Relaxed crystal structures

Ag16Zn8WSi7O32 (P1), relaxed in r2SCANh:
{"group": "P1", "cell": {"a": 10.413, "b": 10.471, "c": 10.541, "alpha": 62.91, "beta": 84.16, "gamma": 116.01}, "sites": [["Ag", "1a", 0.0962, 0.0936, 0.0092], ["Ag", "1a", 0.1564, 0.1547, 0.534], ["Ag", "1a", 0.7735, 0.8966, 0.6634], ["Ag", "1a", 0.2412, 0.8414, 0.6608], ["Ag", "1a", 0.5958, 0.0859, 0.532], ["Ag", "1a", 0.645, 0.1281, 0.0223], ["Ag", "1a", 0.2974, 0.9, 0.1358], ["Ag", "1a", 0.7158, 0.8358, 0.1433], ["Ag", "1a", 0.5975, 0.5919, 0.0227], ["Ag", "1a", 0.6324, 0.618, 0.5362], ["Ag", "1a", 0.2771, 0.3925, 0.6484], ["Ag", "1a", 0.7176, 0.3334, 0.6471], ["Ag", "1a", 0.0983, 0.5611, 0.5379], ["Ag", "1a", 0.1515, 0.6339, 0.0261], ["Ag", "1a", 0.7824, 0.3995, 0.1473], ["Ag", "1a", 0.2325, 0.3639, 0.1339], ["Zn", "1a", 0.8329, 0.1001, 0.2648], ["Zn", "1a", 0.4306, 0.1553, 0.267], ["Zn", "1a", 0.3471, 0.0896, 0.7697], ["Zn", "1a", 0.8955, 0.1352, 0.7778], ["Zn", "1a", 0.3455, 0.5896, 0.2731], ["Zn", "1a", 0.8941, 0.6245, 0.2677], ["Zn", "1a", 0.83, 0.5614, 0.8018], ["Zn", "1a", 0.3997, 0.6361, 0.7737], ["W", "1a", 0.0266, 0.891, 0.4019], ["Si", "1a", 0.9696, 0.3356, 0.4011], ["Si", "1a", 0.5212, 0.8891, 0.897], ["Si", "1a", 0.4671, 0.3315, 0.9024], ["Si", "1a", 0.5299, 0.3988, 0.3966], ["Si", "1a", 0.4658, 0.8329, 0.4017], ["Si", "1a", 0.024, 0.3832, 0.907], ["Si", "1a", 0.9721, 0.8359, 0.8947], ["O", "1a", 0.9886, 0.7165, 0.5821], ["O", "1a", 0.9593, 0.1985, 0.5663], ["O", "1a", 0.0378, 0.8395, 0.2633], ["O", "1a", 0.1463, 0.954, 0.7639], ["O", "1a", 0.8495, 0.7309, 0.8394], ["O", "1a", 0.2041, 0.0808, 0.3424], ["O", "1a", 0.8763, 0.9278, 0.4169], ["O", "1a", 0.9228, 0.9548, 0.9166], ["O", "1a", 0.493, 0.7351, 0.063], ["O", "1a", 0.4588, 0.1948, 0.0671], ["O", "1a", 0.5323, 0.8407, 0.7704], ["O", "1a", 0.639, 0.9491, 0.2701], ["O", "1a", 0.3416, 0.7309, 0.3454], ["O", "1a", 0.682, 0.0678, 0.8384], ["O", "1a", 0.3791, 0.9167, 0.9122], ["O", "1a", 0.4205, 0.9554, 0.4229], ["O", "1a", 0.499, 0.2403, 0.5607], ["O", "1a", 0.4601, 0.6965, 0.5642], ["O", "1a", 0.5478, 0.3584, 0.265], ["O", "1a", 0.6424, 0.4478, 0.7734], ["O", "1a", 0.3462, 0.2281, 0.8453], ["O", "1a", 0.6907, 0.5767, 0.3423], ["O", "1a", 0.3884, 0.4266, 0.4139], ["O", "1a", 0.4228, 0.4556, 0.9201], ["O", "1a", 1.0008, 0.2304, 0.0721], ["O", "1a", 0.9687, 0.7019, 0.0571], ["O", "1a", 0.033, 0.3335, 0.7813], ["O", "1a", 0.1439, 0.4477, 0.2734], ["O", "1a", 0.8438, 0.2333, 0.3467], ["O", "1a", 0.1837, 0.5636, 0.845], ["O", "1a", 0.8776, 0.4024, 0.9321], ["O", "1a", 0.9292, 0.4632, 0.4177]]}

Ag16Zn8SbSi7O32 (P1), relaxed in r2SCANh:
{"group": "P1", "cell": {"a": 10.404, "b": 10.442, "c": 10.535, "alpha": 62.85, "beta": 84.06, "gamma": 116.1}, "sites": [["Ag", "1a", 0.0962, 0.0936, 0.0092], ["Ag", "1a", 0.1528, 0.1493, 0.5308], ["Ag", "1a", 0.773, 0.8933, 0.6546], ["Ag", "1a", 0.2343, 0.8447, 0.6468], ["Ag", "1a", 0.5929, 0.0862, 0.5239], ["Ag", "1a", 0.6433, 0.1316, 0.0173], ["Ag", "1a", 0.293, 0.9004, 0.1317], ["Ag", "1a", 0.7207, 0.8406, 0.1404], ["Ag", "1a", 0.5958, 0.5899, 0.0188], ["Ag", "1a", 0.637, 0.6272, 0.5265], ["Ag", "1a", 0.2781, 0.3951, 0.6398], ["Ag", "1a", 0.723, 0.3421, 0.6397], ["Ag", "1a", 0.0994, 0.5659, 0.528], ["Ag", "1a", 0.1504, 0.6355, 0.0202], ["Ag", "1a", 0.7794, 0.3946, 0.1408], ["Ag", "1a", 0.2303, 0.3588, 0.1296], ["Zn", "1a", 0.8368, 0.093, 0.2659], ["Zn", "1a", 0.4203, 0.1563, 0.2622], ["Zn", "1a", 0.3465, 0.0898, 0.7662], ["Zn", "1a", 0.898, 0.1374, 0.772], ["Zn", "1a", 0.3452, 0.5881, 0.2667], ["Zn", "1a", 0.9, 0.6346, 0.2636], ["Zn", "1a", 0.8382, 0.571, 0.7849], ["Zn", "1a", 0.401, 0.6423, 0.7656], ["Sb", "1a", 0.03, 0.894, 0.3965], ["Si", "1a", 0.9676, 0.335, 0.3961], ["Si", "1a", 0.5241, 0.8926, 0.8915], ["Si", "1a", 0.4699, 0.3367, 0.8932], ["Si", "1a", 0.5314, 0.3997, 0.3917], ["Si", "1a", 0.4667, 0.8359, 0.3926], ["Si", "1a", 0.0251, 0.3866, 0.9003], ["Si", "1a", 0.9688, 0.833, 0.8935], ["O", "1a", 1.0064, 0.713, 0.5821], ["O", "1a", 0.96, 0.1998, 0.5612], ["O", "1a", 0.0517, 0.8496, 0.2426], ["O", "1a", 0.1446, 0.9529, 0.7638], ["O", "1a", 0.8462, 0.7285, 0.8378], ["O", "1a", 0.2097, 0.1052, 0.3336], ["O", "1a", 0.8601, 0.9161, 0.4249], ["O", "1a", 0.9198, 0.953, 0.9145], ["O", "1a", 0.4962, 0.7368, 0.0568], ["O", "1a", 0.4634, 0.2023, 0.0581], ["O", "1a", 0.5361, 0.8465, 0.7633], ["O", "1a", 0.6408, 0.9524, 0.261], ["O", "1a", 0.3438, 0.7315, 0.3371], ["O", "1a", 0.6848, 0.0722, 0.8338], ["O", "1a", 0.3813, 0.9187, 0.9085], ["O", "1a", 0.4231, 0.9606, 0.4115], ["O", "1a", 0.4994, 0.2401, 0.5567], ["O", "1a", 0.4581, 0.6989, 0.5573], ["O", "1a", 0.5514, 0.3596, 0.2602], ["O", "1a", 0.6452, 0.4511, 0.7638], ["O", "1a", 0.3472, 0.2324, 0.8375], ["O", "1a", 0.6917, 0.5785, 0.3375], ["O", "1a", 0.3892, 0.427, 0.4091], ["O", "1a", 0.4271, 0.4629, 0.9089], ["O", "1a", 1.0007, 0.2334, 0.0659], ["O", "1a", 0.9627, 0.6954, 0.0558], ["O", "1a", 0.0373, 0.3365, 0.775], ["O", "1a", 0.1424, 0.4511, 0.2663], ["O", "1a", 0.8423, 0.2318, 0.3418], ["O", "1a", 0.1849, 0.5684, 0.8391], ["O", "1a", 0.8782, 0.4054, 0.9242], ["O", "1a", 0.9234, 0.4593, 0.4149]]}
